Relaxed point defects in Pb2ZrTiO6 (P4mm)

Each is one defect in a periodic cell, named by the atoms that it adds and removes. Nearby atoms may have rearranged, and its site needn't be the most stable one. Unless it was free, the lattice is the bulk crystal's, which may come from another functional.

One interstitial Pb atom (O48Pb17Ti8Zr8, charge +4), loosely relaxed in r2SCAN:
81
Lattice="-11.2925 0 0 0 -11.2925 0 -5.6462 -5.6462 8.6511" pbc="T T T"
Pb -2.752 -11.297 0.036
Pb -8.44 -5.636 0.006
Pb -2.797 -5.636 0.018
O -7.2 -9.766 1.34
O -9.846 -9.645 1.408
O -9.716 -1.466 1.376
O -4.155 -7.062 1.537
O -1.487 -4.192 1.528
O -7.079 -1.616 1.5
O -4.237 -9.782 1.611
O -1.482 -9.813 1.613
O -1.474 -7.085 1.552
O -4.171 -4.163 1.556
O -4.156 -1.431 1.64
O -1.419 -1.44 1.648
O -7.026 -7.138 1.689
O -9.945 -4.094 1.705
Zr -11.165 -11.302 1.785
Zr -5.709 -11.268 1.8
O -9.753 -6.991 1.768
O -7.204 -4.273 1.768
Ti -2.843 -8.46 1.99
Zr -11.292 -5.655 1.993
Zr -5.642 -5.614 1.977
Ti -2.769 -2.801 1.989
Ti -8.446 -8.34 2.084
Ti -8.491 -2.929 2.108
O -11.084 -11.19 3.771
O -5.924 -11.181 3.773
O -8.446 -8.562 3.832
O -2.841 -8.359 3.793
O -2.792 -2.915 3.793
O -8.525 -2.715 3.856
Pb -2.751 -11.266 4.01
O -11.454 -5.594 3.967
O -5.537 -5.58 3.952
Pb -5.812 -8.552 4.231
Pb -8.446 -11.294 4.297
Pb -11.155 -8.552 4.268
Pb -14.121 -5.622 4.339
Pb -11.137 -2.803 4.276
Pb -5.778 -2.836 4.287
Pb -8.458 -5.646 4.384
O -12.715 -12.662 5.602
O -4.195 -12.651 5.57
O -12.756 -9.877 5.628
O -4.245 -9.866 5.622
Ti -14.098 -13.895 5.825
Ti -14.174 -8.631 5.841
O -7.08 -12.771 5.936
O -9.818 -7.067 5.872
O -7.121 -7.078 5.879
O -9.858 -4.158 5.905
O -7.133 -4.183 5.862
O -9.855 -12.743 5.964
O -9.882 -9.758 5.969
O -7.096 -9.798 5.961
O -4.141 -7.09 6.012
O -4.203 -4.1 6.02
O -12.787 -7.137 6.068
O -12.827 -4.162 6.058
Zr -11.268 -11.264 6.215
Zr -5.667 -11.295 6.199
Zr -5.638 -5.665 6.212
Zr -11.296 -5.625 6.207
Ti -8.48 -14.114 6.289
Ti -8.458 -8.435 6.293
O -14.132 -13.628 7.775
O -14.212 -8.882 7.808
O -8.441 -14.135 8.08
O -8.515 -8.38 8.088
Pb -14.323 -15.622 8.185
O -11.404 -11.265 8.208
O -5.567 -11.229 8.196
Pb -13.749 -6.932 8.244
O -11.388 -5.765 8.216
O -5.691 -5.511 8.211
Pb -11.153 -13.978 8.638
Pb -5.976 -14.041 8.576
Pb -10.902 -8.553 8.568
Pb -5.671 -8.629 8.621

One interstitial Pb atom (O48Pb17Ti8Zr8, charge +2), loosely relaxed in r2SCAN:
81
Lattice="-11.2925 0 0 0 -11.2925 0 -5.6462 -5.6462 8.6511" pbc="T T T"
Pb -2.819 -11.32 0.047
Pb -2.778 -5.59 0.005
Pb -5.67 -2.881 0.041
O -4.195 -4.235 1.517
O -1.461 -4.218 1.531
O -7.181 -1.501 1.505
O -1.464 -9.872 1.618
O -9.794 -9.791 1.56
O -4.162 -9.846 1.575
O -9.907 -7.161 1.615
O -4.168 -7.132 1.554
O -1.485 -7.106 1.567
O -9.879 -1.593 1.57
O -4.236 -1.487 1.585
O -1.482 -1.468 1.568
O -7.251 -7.069 1.678
O -9.799 -4.275 1.697
O -7.045 -4.145 1.656
Zr -11.223 -11.273 1.873
Zr -5.736 -11.279 1.866
Zr -5.704 -5.715 1.909
Ti -2.872 -2.836 1.92
O -7.116 -9.729 1.983
Ti -2.755 -8.492 2.016
Zr -11.286 -5.679 1.972
Ti -8.494 -2.927 2.069
Ti -8.523 -8.431 2.218
O -2.836 -2.903 3.692
O -11.205 -11.279 3.85
O -5.867 -11.3 3.831
O -2.805 -8.455 3.785
O -8.476 -2.796 3.832
O -11.328 -5.693 3.945
O -5.626 -5.717 3.887
O -8.612 -8.418 3.975
Pb -2.783 -11.226 4.074
Pb -5.804 -2.846 4.132
Pb -8.428 -11.283 4.272
Pb -11.254 -8.503 4.346
Pb -5.731 -8.515 4.269
Pb -2.872 -5.684 4.321
Pb -11.291 -2.828 4.302
Pb -8.508 -5.703 4.372
O -4.3 -12.681 5.358
O -12.799 -12.711 5.649
O -4.204 -9.895 5.706
Ti -14.295 -13.943 5.795
O -12.76 -9.891 5.766
O -7.118 -4.212 5.843
O -4.218 -4.184 5.791
O -9.906 -12.828 5.94
O -7.12 -12.778 5.866
O -7.11 -9.843 5.894
O -12.782 -7.137 5.932
O -7.126 -7.114 5.908
O -4.181 -7.124 5.923
O -9.847 -4.217 5.877
O -12.79 -4.144 5.896
O -9.873 -9.843 5.983
O -9.852 -7.108 6.001
Ti -14.124 -8.601 6.069
Ti -8.451 -14.147 6.173
Zr -11.301 -11.326 6.203
Zr -5.671 -11.31 6.156
Zr -11.317 -5.677 6.211
Zr -5.664 -5.656 6.187
Ti -8.496 -8.484 6.299
O -14.612 -13.538 7.574
O -14.157 -8.69 7.903
O -8.49 -14.138 7.996
O -8.401 -8.497 8.094
O -11.362 -11.408 8.209
O -5.598 -11.342 8.164
O -5.602 -5.718 8.2
O -11.352 -5.581 8.227
Pb -13.336 -15.249 8.279
Pb -14.461 -6.554 8.335
Pb -10.68 -13.943 8.468
Pb -16.892 -14.045 8.623
Pb -14.177 -11.337 8.628
Pb -5.907 -8.558 8.613

One interstitial Pb atom (O48Pb17Ti8Zr8, charge +3, atomic moments summing to 0.9 μB), loosely relaxed in r2SCAN:
81
Lattice="-11.2925 0 0 0 -11.2925 0 -5.6462 -5.6462 8.6511" pbc="T T T"
Pb -2.818 -11.295 0.043
Pb -5.653 -8.381 0.01
Pb -2.814 -5.645 0.017
O -7.212 -9.807 1.44
O -4.159 -7.055 1.523
O -1.485 -4.196 1.517
O -9.718 -1.441 1.477
O -4.252 -9.789 1.583
O -1.507 -9.831 1.574
O -9.893 -9.617 1.62
O -1.459 -7.095 1.551
O -4.185 -4.151 1.557
O -4.136 -1.415 1.601
O -1.406 -1.445 1.59
O -6.989 -7.182 1.658
O -9.956 -4.065 1.676
O -7.046 -1.631 1.653
Zr -11.192 -11.299 1.845
Zr -5.728 -11.269 1.841
O -9.684 -6.943 1.779
O -7.249 -4.303 1.755
Ti -2.88 -8.461 1.975
Zr -11.27 -5.651 1.953
Zr -5.665 -5.612 1.951
Ti -2.75 -2.8 1.979
Ti -8.445 -8.362 2.125
Ti -8.493 -2.901 2.142
O -11.135 -11.263 3.815
O -5.865 -11.202 3.808
O -2.866 -8.401 3.755
O -2.764 -2.856 3.758
O -8.397 -8.499 3.879
O -11.386 -5.596 3.93
O -5.594 -5.603 3.929
O -8.539 -2.754 3.894
Pb -2.793 -11.286 4.063
Pb -5.77 -8.528 4.229
Pb -8.455 -11.289 4.3
Pb -11.225 -8.492 4.284
Pb -14.104 -5.621 4.328
Pb -11.189 -2.786 4.26
Pb -5.71 -2.819 4.296
Pb -8.458 -5.632 4.353
O -12.711 -12.671 5.644
O -4.182 -12.662 5.614
O -12.765 -9.879 5.638
O -4.24 -9.875 5.607
Ti -14.065 -13.939 5.916
O -7.073 -12.762 5.922
O -9.88 -9.758 5.931
Ti -14.187 -8.614 5.891
O -12.748 -7.149 5.93
O -9.816 -7.062 5.852
O -7.106 -7.073 5.911
O -4.15 -7.088 5.926
O -12.795 -4.164 5.938
O -9.854 -4.157 5.912
O -7.117 -4.174 5.867
O -4.197 -4.104 5.907
O -9.838 -12.721 5.955
O -7.095 -9.806 5.953
Zr -11.273 -11.257 6.208
Zr -5.658 -11.295 6.205
Ti -8.449 -8.437 6.247
Zr -5.641 -5.657 6.172
Zr -11.288 -5.615 6.175
Ti -8.489 -14.105 6.251
O -14.073 -13.697 7.788
O -14.261 -8.868 7.774
O -8.408 -14.108 8.054
O -8.55 -8.409 8.052
O -11.382 -11.236 8.209
O -5.541 -11.242 8.202
O -11.346 -5.762 8.203
O -5.583 -5.462 8.2
Pb -14.619 -15.703 8.27
Pb -13.559 -6.906 8.262
Pb -10.846 -8.555 8.546
Pb -6.082 -14.044 8.551
Pb -14.105 -11.28 8.642
Pb -16.898 -8.568 8.64

O in place of one Zr atom (O49Pb16Ti8Zr7, charge +2), loosely relaxed in r2SCAN:
80
Lattice="-11.2925 0 0 0 -11.2925 0 -5.6462 -5.6462 8.6511" pbc="T T T"
Pb -8.634 -11.305 0.161
Pb -10.907 -8.647 0.314
O -1.269 -4.083 1.217
O -1.391 -9.327 1.335
O -9.758 -4.318 1.342
O -1.362 -1.282 1.283
O -9.747 -1.627 1.367
O -4.015 -9.879 1.507
O -4.351 -7.231 1.53
O -7.232 -6.991 1.504
O -7.013 -4.153 1.532
O -6.903 -9.705 1.622
O -4.031 -4.375 1.632
O -9.59 -9.814 1.653
O -4.185 -1.589 1.728
O -7.075 -1.429 1.668
O -9.961 -7.242 1.774
Zr -11.307 -5.643 1.848
Ti -2.829 -2.937 1.758
Zr -5.529 -11.3 1.873
O -1.766 -6.761 1.857
Zr -5.669 -5.669 1.901
Ti -8.451 -2.848 1.917
O -11.829 -11.757 2.077
Ti -8.303 -8.475 2.102
Ti -2.875 -8.355 2.071
O -11.975 -11.999 3.357
O -2.467 -2.994 3.51
O -8.611 -2.938 3.685
O -2.944 -8.537 3.839
O -11.37 -5.354 3.822
O -5.586 -11.124 3.893
O -8.254 -8.49 3.875
O -5.697 -5.706 3.882
Pb -5.707 -2.787 4.127
Pb -8.47 -11.193 4.235
Pb -14.004 -5.552 4.165
Pb -2.929 -11.193 4.341
Pb -11.22 -8.459 4.338
Pb -8.493 -5.607 4.298
Pb -11.41 -2.933 4.327
Pb -5.664 -8.576 4.413
O -4.216 -12.773 5.621
O -9.927 -12.698 5.64
O -7.146 -12.728 5.613
O -4.17 -4.119 5.58
O -12.694 -9.885 5.734
O -7.172 -4.167 5.713
O -9.869 -9.869 5.789
O -12.686 -7.126 5.793
O -9.87 -7.117 5.827
O -12.788 -12.736 5.861
O -12.764 -4.158 5.947
O -9.891 -4.191 5.852
Ti -8.523 -14.069 6.032
Zr -5.601 -5.591 6.041
O -7.097 -9.888 6.062
O -4.171 -9.934 6.058
O -7.112 -7.057 6.085
O -4.177 -7.1 6.072
Ti -14.199 -14.113 6.186
Zr -5.678 -11.412 6.242
Ti -14.074 -8.436 6.224
Zr -11.304 -11.309 6.322
Ti -8.447 -8.429 6.347
Zr -11.303 -5.651 6.3
O -8.571 -14 7.808
O -5.553 -16.201 7.948
O -14.54 -14.049 7.946
O -13.887 -8.535 7.977
O -8.6 -8.446 8.104
O -5.705 -12.057 8.198
O -11.272 -11.287 8.247
O -11.23 -5.699 8.26
Pb -8.134 -16.413 8.459
Pb -16.717 -8.396 8.544
Pb -11.179 -14.183 8.636
Pb -8.44 -11.395 8.595
Pb -14.042 -11.249 8.56
Pb -11.336 -8.375 8.628

O in place of one Zr atom (O49Pb16Ti8Zr7, charge +4), loosely relaxed in r2SCAN:
80
Lattice="-11.2925 0 0 0 -11.2925 0 -5.6462 -5.6462 8.6511" pbc="T T T"
Pb -2.76 -0.104 0.035
Pb -9.009 -10.747 0.185
Pb -0.471 -8.857 0.515
O -9.434 -1.37 0.806
O -9.956 -3.992 1.183
O -1.248 -1.586 1.368
O -7.407 -10.004 1.512
O -6.896 -7.294 1.52
O -3.967 -6.85 1.514
O -9.996 -9.408 1.617
O -1.68 -4.379 1.573
O -4.006 -1.222 1.635
O -1.906 -9.905 1.704
O -4.572 -9.531 1.69
O -1.259 -7.259 1.726
Zr -11.228 -5.537 1.728
O -7.311 -4.391 1.682
O -4.416 -3.958 1.717
O -6.883 -1.713 1.744
O -9.566 -6.773 1.834
Ti -8.44 -2.822 1.752
Zr -5.713 -11.317 1.874
Zr -5.627 -5.654 1.872
Ti -2.863 -2.886 1.926
Ti -3.083 -8.438 2.114
Ti -8.436 -8.248 2.087
O -11.584 -12.135 2.201
O -11.794 -12.364 3.522
O -8.949 -2.754 3.493
O -2.743 -2.768 3.681
O -8.314 -8.376 3.838
O -11.096 -5.169 3.764
O -5.734 -11.18 3.877
O -3.093 -8.359 3.889
O -5.595 -5.823 3.868
Pb -13.941 -5.6 4.101
Pb -5.566 -2.754 4.11
Pb -2.794 -11.326 4.205
Pb -8.526 -5.651 4.211
Pb -8.425 -11.239 4.286
Pb -5.667 -8.599 4.296
Pb -11.203 -8.492 4.306
Pb -11.007 -2.993 4.461
O -4.033 -4.242 5.534
O -12.654 -9.903 5.57
O -7.036 -4.092 5.63
O -7.173 -12.691 5.668
O -12.677 -7.076 5.741
O -12.572 -4.096 5.707
O -4.219 -12.827 5.798
O -9.868 -9.856 5.817
O -9.841 -7.094 5.84
O -9.889 -12.802 5.858
O -12.778 -12.714 5.942
Ti -14.115 -14.147 6.036
O -7.136 -9.867 5.969
O -4.18 -9.87 6.008
Zr -5.581 -5.617 5.956
O -9.747 -4.167 5.973
O -7.085 -7.048 6.099
Ti -8.289 -14.125 6.222
Zr -5.617 -11.345 6.221
Ti -14.054 -8.47 6.156
Zr -11.29 -11.306 6.33
Ti -8.422 -8.441 6.318
O -4.14 -7.084 6.265
Zr -11.257 -5.679 6.289
O -14.105 -14.543 7.86
O -13.731 -8.78 7.885
O -5.452 -16.209 7.974
O -7.968 -14.067 7.998
O -8.55 -8.441 8.099
O -5.747 -11.517 8.213
O -11.322 -5.601 8.25
O -11.361 -11.117 8.264
Pb -5.415 -8.275 8.256
Pb -11.505 -14.254 8.538
Pb -8.334 -11.316 8.515
Pb -14.073 -11.131 8.505
Pb -11.265 -8.45 8.563

O in place of one Zr atom (O49Pb16Ti8Zr7, charge -2, atomic moments summing to 1.7 μB), loosely relaxed in r2SCAN:
80
Lattice="-11.2925 0 0 0 -11.2925 0 -5.6462 -5.6462 8.6511" pbc="T T T"
Pb -5.674 -8.511 0.001
Pb -8.5 -5.66 0.014
Pb -2.785 -5.663 0.003
Pb -5.672 -2.796 0.001
Pb -8.802 -11.306 0.149
Pb -2.566 -11.301 0.079
Pb -11.27 -8.779 0.098
Pb -11.272 -2.558 0.115
O -1.576 -9.704 1.405
O -1.574 -1.589 1.398
O -4.233 -9.802 1.534
O -9.749 -9.733 1.515
O -7.115 -7.075 1.497
O -4.236 -7.096 1.5
O -7.111 -4.21 1.496
O -4.232 -4.197 1.503
O -9.758 -1.56 1.522
O -4.23 -1.488 1.544
O -7.055 -9.77 1.613
O -9.799 -7.061 1.579
O -1.534 -7.042 1.612
O -9.809 -4.225 1.566
O -1.516 -4.239 1.593
O -7.065 -1.512 1.618
Zr -5.654 -11.295 1.821
Zr -11.298 -5.653 1.842
Ti -2.862 -8.45 1.939
Zr -5.661 -5.647 1.871
Ti -2.856 -2.849 1.935
Ti -8.465 -8.458 1.981
Ti -8.469 -2.84 1.978
O -11.909 -11.309 2.9
O -10.985 -11.258 3.733
O -2.904 -8.479 3.718
O -2.882 -2.811 3.714
O -5.611 -11.27 3.846
O -8.485 -8.423 3.76
O -5.663 -5.637 3.846
O -8.487 -2.863 3.757
O -11.273 -5.632 3.86
Pb -8.329 -11.301 4.253
Pb -2.978 -11.297 4.274
Pb -5.594 -8.532 4.276
Pb -11.228 -8.378 4.257
Pb -14.057 -5.652 4.265
Pb -8.499 -5.657 4.294
Pb -11.238 -2.923 4.251
Pb -5.604 -2.802 4.285
O -12.712 -12.708 5.714
O -9.855 -12.711 5.748
O -12.709 -9.869 5.715
O -7.1 -12.715 5.803
O -4.185 -12.717 5.831
O -9.862 -9.863 5.754
O -7.1 -9.865 5.812
O -4.188 -9.861 5.841
O -12.724 -7.101 5.78
O -9.87 -7.109 5.831
O -4.168 -7.121 5.829
O -12.723 -4.187 5.786
O -9.867 -4.18 5.838
O -4.173 -4.164 5.82
O -7.123 -7.107 5.865
O -7.109 -4.171 5.851
Zr -5.637 -5.654 6.081
Ti -14.077 -14.101 6.178
Ti -8.478 -14.097 6.192
Ti -14.076 -8.484 6.182
Ti -8.477 -8.492 6.199
Zr -11.288 -11.294 6.276
Zr -5.649 -11.295 6.285
Zr -11.297 -5.646 6.264
O -14.018 -14.045 7.919
O -8.545 -13.994 7.931
O -8.556 -8.564 7.937
O -14.012 -8.514 7.923
O -5.607 -5.623 8.058
O -11.322 -11.286 8.2
O -5.698 -11.294 8.229
O -11.336 -5.64 8.213

O in place of one Zr atom (O49Pb16Ti8Zr7, charge -4), loosely relaxed in r2SCAN:
80
Lattice="-11.2925 0 0 0 -11.2925 0 -5.6462 -5.6462 8.6511" pbc="T T T"
Pb -8.782 -11.283 0.074
Pb -2.494 -11.284 0.097
Pb -11.264 -8.793 0.072
Pb -11.234 -2.565 0.098
O -7.09 -7.079 1.412
O -7.101 -4.226 1.441
O -1.512 -1.547 1.424
O -4.224 -9.784 1.543
O -9.712 -9.717 1.462
O -1.554 -9.722 1.479
O -4.212 -7.093 1.484
O -9.811 -4.213 1.532
O -4.202 -4.173 1.534
O -1.475 -4.205 1.535
O -9.711 -1.553 1.491
O -4.174 -1.462 1.543
O -7.041 -9.788 1.561
O -9.791 -7.049 1.556
O -1.527 -7.037 1.567
O -7.024 -1.522 1.559
Zr -5.645 -11.298 1.819
Zr -11.292 -5.662 1.826
Zr -5.645 -5.649 1.833
Ti -2.833 -8.451 1.945
Ti -8.428 -8.443 1.901
Ti -8.429 -2.844 1.916
Ti -2.791 -2.809 1.921
O -10.861 -10.884 3.301
O -2.853 -8.451 3.728
O -8.485 -8.439 3.693
O -8.409 -2.832 3.701
O -2.698 -2.721 3.707
O -5.614 -11.275 3.818
O -5.726 -5.666 3.811
O -11.333 -5.616 3.822
O -11.754 -11.723 4.104
Pb -8.647 -11.305 4.052
Pb -11.222 -8.649 4.072
Pb -11.358 -2.827 4.148
Pb -2.849 -11.36 4.188
Pb -5.721 -14.052 4.286
Pb -5.604 -8.601 4.279
Pb -14.004 -5.671 4.28
Pb -8.535 -5.683 4.299
O -9.823 -12.711 5.729
O -9.834 -9.867 5.724
O -4.17 -4.213 5.738
O -7.074 -12.771 5.832
O -4.215 -12.77 5.809
O -4.171 -9.871 5.815
O -12.669 -9.774 5.787
O -7.061 -9.8 5.837
O -4.235 -7.16 5.802
O -9.87 -7.115 5.822
O -12.723 -4.156 5.795
O -9.829 -4.203 5.816
O -7.101 -4.168 5.807
O -7.169 -7.074 5.85
O -12.837 -7.004 5.864
Zr -5.645 -5.664 6.031
O -12.803 -12.727 6.056
Ti -14.13 -14.126 6.232
Ti -8.491 -14.099 6.173
Zr -11.311 -11.309 6.226
Zr -5.668 -11.302 6.21
Ti -14.087 -8.481 6.185
Ti -8.483 -8.496 6.184
Zr -11.288 -5.66 6.209
O -8.583 -14.026 7.925
O -8.591 -8.563 7.938
O -14.086 -8.543 7.938
O -14.187 -14.174 7.979
O -5.586 -5.568 8.022
O -5.655 -11.282 8.179
O -11.216 -11.234 8.19
O -11.276 -5.613 8.179
Pb -11.228 -14.182 8.602
Pb -14.16 -11.268 8.601
Pb -8.44 -11.295 8.618
Pb -11.217 -8.458 8.612

O in place of one Zr atom (O49Pb16Ti8Zr7, charge +3, atomic moments summing to 0.9 μB), loosely relaxed in r2SCAN:
80
Lattice="-11.2925 0 0 0 -11.2925 0 -5.6462 -5.6462 8.6511" pbc="T T T"
Pb -5.523 -8.529 0.013
Pb -5.76 -2.759 0.001
Pb -8.627 -11.267 0.148
Pb -10.935 -8.619 0.337
O -1.273 -4.084 1.123
O -1.41 -9.321 1.341
O -9.754 -4.3 1.253
O -9.713 -1.612 1.3
O -1.311 -1.229 1.348
O -4.035 -9.862 1.532
O -4.33 -7.207 1.539
O -7.215 -6.998 1.504
O -7.03 -4.165 1.545
O -9.607 -9.794 1.647
O -6.924 -9.729 1.63
O -3.997 -4.339 1.733
Ti -2.78 -2.923 1.735
O -7.054 -1.47 1.711
O -9.974 -7.208 1.801
Zr -11.305 -5.586 1.794
Zr -5.529 -11.309 1.896
O -1.734 -6.753 1.897
Zr -5.666 -5.66 1.908
Ti -8.496 -2.854 1.913
O -4.12 -1.577 1.864
O -11.711 -11.756 2.104
Ti -8.309 -8.466 2.093
Ti -2.874 -8.343 2.095
O -11.708 -12.03 3.402
O -13.479 -2.999 3.501
O -8.762 -2.983 3.671
O -11.376 -5.085 3.761
O -5.667 -11.14 3.915
O -8.26 -8.509 3.869
O -2.942 -8.529 3.859
O -5.742 -5.713 3.887
Pb -13.993 -5.569 4.148
Pb -5.724 -2.764 4.102
Pb -8.48 -11.174 4.158
Pb -2.893 -11.251 4.256
Pb -11.186 -8.51 4.324
Pb -8.509 -5.625 4.27
Pb -5.678 -8.573 4.402
Pb -11.487 -2.987 4.542
O -10.092 -12.834 5.518
O -4.181 -4.115 5.537
O -4.227 -12.781 5.611
O -7.23 -12.702 5.611
O -12.688 -9.928 5.706
O -12.669 -7.135 5.73
O -7.226 -4.182 5.695
O -12.779 -12.808 5.841
O -9.837 -9.931 5.82
O -9.876 -7.138 5.83
O -9.973 -4.192 5.867
Ti -8.515 -14.09 6.004
O -4.181 -9.931 6.046
Zr -5.604 -5.588 6.032
O -12.778 -4.187 6.002
O -7.092 -9.858 6.109
O -7.117 -7.058 6.103
O -4.173 -7.088 6.07
Ti -14.258 -14.122 6.213
Zr -5.686 -11.392 6.214
Ti -14.083 -8.45 6.169
Zr -11.311 -11.294 6.314
Ti -8.433 -8.425 6.398
Zr -11.304 -5.716 6.367
O -8.602 -13.979 7.775
O -5.576 -16.15 7.919
O -13.835 -8.545 7.916
O -14.577 -14.043 7.964
O -5.727 -12.057 8.184
O -11.262 -11.274 8.245
O -8.594 -8.395 8.163
O -11.231 -5.765 8.309
Pb -8.115 -16.413 8.484
Pb -14.029 -11.239 8.532
Pb -16.709 -8.361 8.468
Pb -8.425 -11.412 8.595

O in place of one Zr atom (O49Pb16Ti8Zr7, charge +1, atomic moments summing to 0.9 μB), loosely relaxed in r2SCAN:
80
Lattice="-11.2925 0 0 0 -11.2925 0 -5.6462 -5.6462 8.6511" pbc="T T T"
Pb -8.653 -11.323 0.145
Pb -10.889 -8.652 0.277
O -1.392 -9.296 1.274
O -1.261 -4.044 1.341
O -9.756 -4.334 1.387
O -9.749 -1.64 1.386
O -1.344 -1.223 1.392
O -4.011 -9.884 1.503
O -4.366 -7.236 1.524
O -7.245 -6.984 1.504
O -7.007 -4.154 1.505
O -9.582 -9.819 1.626
O -6.901 -9.696 1.602
O -7.07 -1.434 1.634
O -9.961 -7.256 1.743
O -4.035 -4.364 1.652
O -4.197 -1.569 1.689
O -1.784 -6.744 1.822
Ti -2.846 -2.91 1.834
Zr -5.547 -11.291 1.867
Zr -11.307 -5.667 1.888
Zr -5.672 -5.667 1.896
Ti -8.44 -2.855 1.916
Ti -2.874 -8.344 2.043
O -11.771 -11.613 2.066
Ti -8.307 -8.479 2.088
O -11.797 -11.726 3.368
O -2.59 -2.892 3.581
O -8.555 -2.928 3.686
O -2.917 -8.506 3.809
O -5.64 -11.14 3.88
O -8.264 -8.496 3.859
O -5.709 -5.718 3.874
O -11.338 -5.54 3.857
Pb -5.72 -2.797 4.138
Pb -8.468 -11.203 4.245
Pb -14.012 -5.627 4.223
Pb -11.376 -2.912 4.219
Pb -2.921 -11.248 4.293
Pb -11.228 -8.462 4.337
Pb -8.495 -5.636 4.321
Pb -5.667 -8.584 4.416
O -4.234 -12.783 5.629
O -9.92 -12.703 5.645
O -7.154 -12.732 5.639
O -4.179 -4.14 5.571
O -12.703 -9.897 5.738
O -7.156 -4.166 5.732
O -9.864 -9.88 5.808
O -12.688 -7.153 5.819
O -9.861 -4.224 5.849
O -12.797 -12.737 5.874
O -9.864 -7.141 5.852
O -12.78 -4.196 5.93
Ti -8.537 -14.073 6.041
O -4.187 -9.928 6.029
O -4.166 -7.099 6.041
Zr -5.604 -5.597 6.04
Ti -14.182 -14.124 6.142
O -7.102 -9.891 6.052
O -7.109 -7.072 6.067
Zr -5.672 -11.416 6.236
Ti -14.082 -8.473 6.225
Zr -11.313 -11.322 6.312
Zr -11.302 -5.649 6.274
Ti -8.453 -8.447 6.357
O -8.614 -13.998 7.814
O -14.536 -14.062 7.911
O -5.531 -16.233 7.953
O -13.912 -8.558 7.976
O -8.569 -8.463 8.114
O -5.704 -12.03 8.197
O -11.268 -11.311 8.239
O -11.236 -5.689 8.246
Pb -8.158 -16.438 8.469
Pb -11.174 -14.176 8.609
Pb -14.063 -11.25 8.57
Pb -8.442 -11.343 8.607
Pb -16.763 -8.389 8.605
Pb -11.331 -8.352 8.611

O in place of one Zr atom (O49Pb16Ti8Zr7, charge -1, atomic moments summing to 2.6 μB), loosely relaxed in r2SCAN:
80
Lattice="-11.2925 0 0 0 -11.2925 0 -5.6462 -5.6462 8.6511" pbc="T T T"
Pb -11.141 -8.793 0.015
Pb -2.609 -11.23 0.06
Pb -0.079 -2.596 0.122
Pb -8.866 -0.231 0.265
O -1.513 -9.626 1.298
O -4.144 -9.917 1.435
O -7.028 -4.104 1.435
O -1.643 -1.508 1.391
O -9.638 -9.834 1.496
O -9.904 -7.19 1.509
O -7.234 -6.948 1.521
O -4.156 -4.262 1.523
O -4.322 -1.552 1.515
O -4.353 -7.209 1.593
O -9.71 -4.348 1.562
O -1.426 -4.154 1.625
O -9.856 -1.686 1.612
O -6.926 -9.636 1.699
O -1.636 -6.956 1.703
O -7.205 -1.393 1.658
Zr -5.673 -11.291 1.819
Zr -11.306 -5.675 1.844
Ti -2.845 -8.466 1.909
Zr -5.655 -5.635 1.867
Ti -2.854 -2.829 1.932
Ti -8.423 -8.441 1.977
Ti -8.464 -2.917 2.007
O -11.923 -11.192 2.888
O -11.024 -11.352 3.728
O -2.911 -8.637 3.687
O -8.517 -8.374 3.749
O -2.912 -2.756 3.708
O -5.524 -11.238 3.839
O -8.466 -2.989 3.781
O -11.182 -5.647 3.856
O -5.718 -5.565 3.852
Pb -5.564 -8.568 4.224
Pb -2.766 -5.606 4.219
Pb -5.572 -14.087 4.3
Pb -8.364 -11.29 4.276
Pb -2.991 -11.264 4.276
Pb -11.22 -8.36 4.26
Pb -8.538 -5.642 4.315
Pb -11.223 -2.909 4.253
O -12.695 -12.72 5.733
O -9.844 -12.71 5.719
O -9.849 -9.883 5.732
O -12.74 -7.082 5.696
O -4.157 -7.102 5.686
O -12.731 -4.188 5.738
O -7.103 -12.706 5.789
O -7.106 -9.866 5.791
O -12.709 -9.836 5.816
O -4.168 -4.155 5.79
O -4.182 -12.711 5.871
O -4.192 -9.833 5.895
O -9.901 -7.137 5.888
O -7.122 -7.11 5.923
O -9.873 -4.174 5.908
Zr -5.64 -5.665 6.046
O -7.088 -4.158 5.971
Ti -14.067 -14.097 6.172
Ti -8.468 -14.084 6.218
Ti -8.469 -8.492 6.203
Ti -14.093 -8.437 6.157
Zr -11.292 -11.292 6.287
Zr -5.652 -11.287 6.283
Zr -11.319 -5.641 6.251
O -13.998 -14.059 7.923
O -8.562 -8.617 7.948
O -14.084 -8.24 7.914
O -8.587 -13.904 7.954
O -5.371 -5.718 8.035
O -11.275 -11.32 8.215
O -5.749 -11.31 8.236
O -11.461 -5.649 8.21
Pb -11.267 -14.158 8.626
Pb -14.153 -11.361 8.633
Pb -8.421 -11.292 8.639
Pb -11.255 -8.45 8.601
